Relaxed structures from a DFT study of Al on Ru's site in a stack of amorphous SiO2 between Ru(0001) electrodes with 1.1 more O per nm²

They can include metastable forms and reference structures, such as a clean host or a free molecule. Learned potentials proposed many of the starting structures, and made any amorphous part.

A periodic cell (AlO74Ru74Si36), relaxed in r2SCAN:
185
Lattice="9.7515 0 0 0.3751 9.7442 0 0.5397 -0.2174 29.5115" pbc="T T T"
Ru 2.294 1.205 -0.001
Ru 7.583 2.523 0.042
Ru 0.416 3.172 0
Ru 3.105 3.827 0.018
Ru 5.723 4.459 0.037
Ru 1.261 5.763 0.039
Ru 3.8 6.347 0.009
Ru 4.603 8.935 0.044
Ru 9.465 0.504 0.055
Ru 6.482 7.02 0.06
Ru 9.108 7.702 0.062
Ru 1.966 8.377 0.094
Ru 7.227 9.621 0.061
Ru 1.964 2.725 2.038
Ru 1.206 0.132 2.102
Ru 3.834 0.772 2.053
Ru 6.46 1.427 2.055
Ru 9.096 2.06 2.085
Ru 4.587 3.358 2.053
Ru 7.211 4.026 2.087
Ru 9.839 4.659 2.075
Ru 2.717 5.309 2.103
Ru 5.35 5.965 2.072
Ru 7.955 6.618 2.093
Ru 0.807 7.242 2.124
Ru 3.486 7.903 2.118
Ru 6.103 8.555 2.102
Ru 8.728 9.208 2.107
Ru 9.467 0.556 4.237
Ru 2.36 1.218 4.218
Ru 4.973 1.855 4.214
Ru 7.597 2.508 4.232
Ru 0.48 3.153 4.232
Ru 3.101 3.791 4.226
Ru 5.723 4.446 4.224
Ru 8.356 5.104 4.227
Ru 1.223 5.735 4.231
Ru 3.855 6.4 4.222
Ru 9.1 7.702 4.247
Ru 1.98 8.342 4.237
Ru 4.599 9.007 4.216
Ru 7.227 9.654 4.231
Ru 6.48 7.046 4.267
Ru 5.357 5.97 6.349
Ru 1.229 0.124 6.362
Ru 3.851 0.768 6.378
Ru 6.474 1.426 6.388
Ru 9.107 2.072 6.363
Ru 1.971 2.716 6.373
Ru 4.593 3.364 6.38
Ru 7.226 4.026 6.368
Ru 9.851 4.664 6.38
Ru 2.725 5.314 6.38
Ru 7.965 6.606 6.4
Ru 0.863 7.27 6.371
Ru 3.484 7.915 6.372
Ru 6.103 8.554 6.356
Ru 8.727 9.21 6.388
Ru 6.891 -0.006 8.432
Ru 9.482 0.56 8.428
Ru 2.385 1.189 8.428
Ru 4.954 1.866 8.415
Ru 7.604 2.479 8.413
Ru 0.49 3.157 8.425
Ru 3.104 3.808 8.428
Ru 5.693 4.415 8.427
Ru 1.272 5.733 8.416
Ru 3.817 6.39 8.435
Ru 9.173 7.778 8.437
Ru 1.965 8.366 8.428
Ru 4.555 9.023 8.43
Ru 8.357 5.008 8.467
Al 6.415 7.1 8.639
O 7.626 7.606 9.992
O 8.122 5.068 10.462
Si 8.038 6.506 11.163
O 9.483 6.88 11.837
O 6.816 6.611 12.226
O 5.483 8.891 12.618
O 2.663 0.539 12.854
O 4.251 6.505 12.986
O 1.772 5.623 13.133
Si 5.657 7.317 13.08
Si 0.656 6.825 13.161
Si 4.175 0.191 13.443
O 1.476 8.201 13.37
O 4.926 1.564 13.879
Si 3.247 5.564 13.852
O 3.975 4.111 13.99
Si 2.354 9.342 14.05
O 9.36 6.76 14.398
O 6.139 7.278 14.608
O 3.865 8.999 14.642
O 0.403 2.714 14.724
O 7.94 4.424 14.733
Si 4.346 2.77 14.833
O 1.16 0.343 15.23
O 2.931 6.127 15.346
O 2.97 2.223 15.446
Si 8.652 5.781 15.437
Si 9.021 3.504 15.55
Si 1.437 1.88 15.677
O 5.37 3.011 16.071
O 9.744 4.848 16.212
Si 6.239 7.213 16.201
O 7.681 6.529 16.47
O 8.479 2.516 16.742
Si 3.414 6.52 16.824
O 6.248 8.705 16.796
O 5.041 6.336 16.862
O 1.171 2.293 17.232
O 3.091 8.07 17.188
Si 5.607 2.722 17.659
O 6.276 1.268 17.941
Si 9.521 2.579 18.029
O 2.644 5.668 17.985
Si 6.176 9.499 18.196
O 6.567 3.814 18.344
O 4.168 2.818 18.396
O 9.177 4.013 18.725
Si 3.377 8.642 18.679
O 4.657 9.602 18.726
O 2.113 9.509 19.111
O 9.562 1.509 19.246
Si 7.702 4.437 19.291
O 7.377 6.017 19.312
O 7.022 8.689 19.299
Si 2.791 5.976 19.593
O 3.68 7.35 19.643
Si 3.623 3.056 19.894
Si 1.177 0.994 19.984
O 2.241 2.225 20.096
Si 7.526 7.406 20.121
O 3.414 4.632 20.205
O 9.093 7.625 20.376
O 1.521 6.327 20.513
O 7.693 3.84 20.801
O 4.782 2.651 20.966
O 0.828 0.373 21.417
Si 10.038 6.827 21.41
O 6.769 7.228 21.549
O 9.35 5.503 22.043
Si 8.472 4.151 22.177
O 3.583 1.033 22.486
Si 4.651 2.249 22.517
O 10.266 7.876 22.624
O 9.398 2.908 22.683
Si 1.274 9.303 22.803
Si 6.688 7.868 23.029
O 7.745 9.128 23.084
O 5.981 1.622 23.18
O 5.214 8.492 23.229
O 7.332 4.348 23.297
O 2.692 8.722 23.299
O 4.147 3.498 23.427
Si 4.039 9.535 23.519
O 0.53 0.698 23.913
Si 6.938 0.637 24.032
Si 9.506 2.112 24.105
O 6.932 6.754 24.183
O 8.055 1.623 24.621
Si 7.059 5.197 24.636
Si 4.2 4.122 24.922
O 3.784 0.515 24.962
O 3.261 5.412 25.093
O 10.103 3.12 25.232
O 6.282 -0.168 25.262
O 5.704 4.589 25.289
O 8.24 4.981 25.708
O 3.627 2.985 25.964
Si 9.635 4.338 26.241
O 0.944 5.572 26.214
Si 3.816 1.429 26.282
O 2.715 7.677 26.319
Si 2.484 6.05 26.373
Si 5.968 -0.191 26.834
O 5.271 1.308 27.073
O 2.729 0.613 27.21
O 5.055 8.567 27.235
Si 3.344 8.664 27.479
O 7.691 9.22 27.585
O 9.473 3.746 27.75
O 3.06 5.47 27.792
Ru 5.479 1.659 29.493
Ru 8.889 4.857 29.505

A periodic cell (AlO74Ru74Si36), relaxed in r2SCAN:
185
Lattice="9.7515 0 0 0.3751 9.7442 0 0.5397 -0.2174 29.5115" pbc="T T T"
Ru 2.342 1.09 0.017
Ru 0.473 3.06 0.009
Ru 3.156 3.696 0.035
Ru 5.772 4.331 0.045
Ru 8.394 4.95 0.003
Ru 1.315 5.639 0.043
Ru 3.851 6.222 0.011
Ru 4.653 8.81 0.041
Ru 9.515 0.378 0.061
Ru 7.626 2.398 0.052
Ru 6.535 6.891 0.063
Ru 9.154 7.581 0.069
Ru 2.019 8.261 0.095
Ru 7.278 9.496 0.055
Ru 1.259 0.001 2.107
Ru 3.886 0.64 2.061
Ru 6.513 1.294 2.06
Ru 9.147 1.935 2.097
Ru 2.012 2.6 2.053
Ru 4.639 3.228 2.064
Ru 7.263 3.893 2.093
Ru 9.888 4.529 2.086
Ru 2.767 5.179 2.102
Ru 5.402 5.836 2.08
Ru 8.008 6.491 2.104
Ru 0.861 7.114 2.133
Ru 3.539 7.774 2.119
Ru 6.154 8.426 2.101
Ru 8.778 9.078 2.113
Ru 9.524 0.423 4.242
Ru 2.412 1.08 4.223
Ru 5.032 1.713 4.229
Ru 7.647 2.369 4.243
Ru 0.531 3.02 4.241
Ru 3.152 3.655 4.236
Ru 5.774 4.304 4.225
Ru 8.403 4.97 4.235
Ru 1.278 5.607 4.231
Ru 3.905 6.262 4.225
Ru 2.04 8.209 4.24
Ru 4.657 8.865 4.224
Ru 7.279 9.517 4.244
Ru 6.529 6.906 4.27
Ru 9.155 7.569 4.254
Ru 1.286 -0.021 6.37
Ru 3.9 0.62 6.384
Ru 6.525 1.269 6.395
Ru 9.158 1.928 6.376
Ru 2.03 2.573 6.371
Ru 4.647 3.209 6.392
Ru 7.288 3.881 6.4
Ru 9.897 4.518 6.396
Ru 2.775 5.167 6.386
Ru 5.405 5.811 6.35
Ru 8.026 6.474 6.39
Ru 0.927 7.118 6.374
Ru 3.549 7.77 6.385
Ru 6.167 8.417 6.362
Ru 8.775 9.082 6.38
Ru 9.565 0.435 8.415
Ru 2.454 1.023 8.434
Ru 5.009 1.693 8.429
Ru 7.678 2.358 8.434
Ru 0.503 3.055 8.434
Ru 3.156 3.651 8.436
Ru 5.737 4.194 8.423
Ru 1.313 5.591 8.423
Ru 3.838 6.232 8.439
Ru 9.257 7.689 8.436
Ru 2.069 8.228 8.427
Ru 4.633 8.864 8.443
Ru 8.424 4.867 8.488
Ru 7.347 9.477 8.504
Al 6.422 6.843 8.604
O 7.458 6.097 9.981
O 8.275 8.541 10.262
Si 8.052 7.167 11.092
O 9.483 6.745 11.763
O 6.894 7.16 12.213
O 5.309 9.165 12.526
O 2.484 0.766 12.819
O 4.335 6.665 12.985
O 1.843 5.777 13.076
Si 0.651 6.894 13.087
Si 5.629 7.649 13.062
O 1.357 8.348 13.252
Si 4.002 0.42 13.388
Si 3.29 5.756 13.843
O 4.796 1.749 13.857
O 3.99 4.303 14.047
Si 2.201 9.499 13.973
O 9.376 6.824 14.337
O 6.106 7.679 14.593
O 3.717 9.168 14.553
O 10.025 2.845 14.723
O 7.848 4.567 14.748
Si 4.261 2.927 14.861
O 1.034 0.475 15.187
O 2.903 6.348 15.31
O 2.847 2.405 15.413
Si 8.618 5.916 15.404
Si 8.909 3.631 15.575
Si 1.326 2.008 15.652
O 5.292 3.074 16.106
O 9.657 4.968 16.228
Si 6.226 7.441 16.168
O 7.669 6.749 16.386
O 8.379 2.634 16.761
O 5.048 6.493 16.766
Si 3.424 6.688 16.791
O 6.222 8.874 16.884
O 1.075 2.382 17.22
O 3.123 8.23 17.194
Si 5.544 2.829 17.698
O 2.676 5.804 17.944
O 6.252 1.407 18.046
Si 9.439 2.668 18.04
Si 5.771 -0.105 18.295
O 4.095 2.901 18.415
O 6.478 3.959 18.354
O 9.106 4.103 18.736
Si 3.356 8.772 18.705
O 4.25 -0.004 18.817
O 1.694 -0.116 19.088
O 9.503 1.603 19.262
Si 7.636 4.551 19.297
O 7.341 6.137 19.29
O 6.978 8.811 19.394
Si 2.774 6.083 19.564
O 3.646 7.467 19.654
Si 3.564 3.15 19.916
Si 1.125 1.088 19.991
O 2.174 2.332 20.125
O 3.38 4.736 20.189
Si 7.491 7.493 20.153
O 9.058 7.708 20.395
O 1.476 6.412 20.451
O 7.624 3.954 20.808
O 4.724 2.735 20.982
O 0.805 0.42 21.409
Si 10.018 6.888 21.395
O 6.753 7.241 21.579
O 9.35 5.552 22.023
Si 8.45 4.214 22.17
O 3.585 1.044 22.474
Si 4.636 2.273 22.518
O 9.368 2.95 22.641
O 10.264 7.92 22.618
Si 1.265 9.35 22.796
O 5.983 1.643 23.145
Si 6.678 7.891 23.057
O 7.738 9.15 23.081
O 7.344 4.397 23.323
O 5.201 8.508 23.251
O 2.677 8.765 23.306
O 4.135 3.489 23.468
Si 4.032 9.561 23.525
O 0.522 0.753 23.896
Si 6.936 0.67 24.018
Si 9.49 2.164 24.072
O 6.928 6.789 24.222
O 8.045 1.668 24.599
Si 7.055 5.228 24.67
O 3.791 0.548 24.963
Si 4.199 4.118 24.959
O 3.238 5.392 25.102
O 10.094 3.176 25.189
O 6.292 -0.133 25.256
O 5.699 4.611 25.309
O 8.227 5.005 25.751
O 3.658 2.981 26.021
Si 9.632 4.353 26.249
O 0.931 5.595 26.239
Si 3.84 1.418 26.312
O 2.732 7.666 26.322
Si 2.481 6.043 26.386
Si 6.373 9.527 26.83
O 5.294 1.274 27.104
O 2.764 0.574 27.23
O 5.093 8.524 27.214
Si 3.389 8.626 27.486
O 7.724 9.183 27.57
O 9.506 3.704 27.736
O 3.073 5.446 27.786
Ru 5.534 1.541 29.504
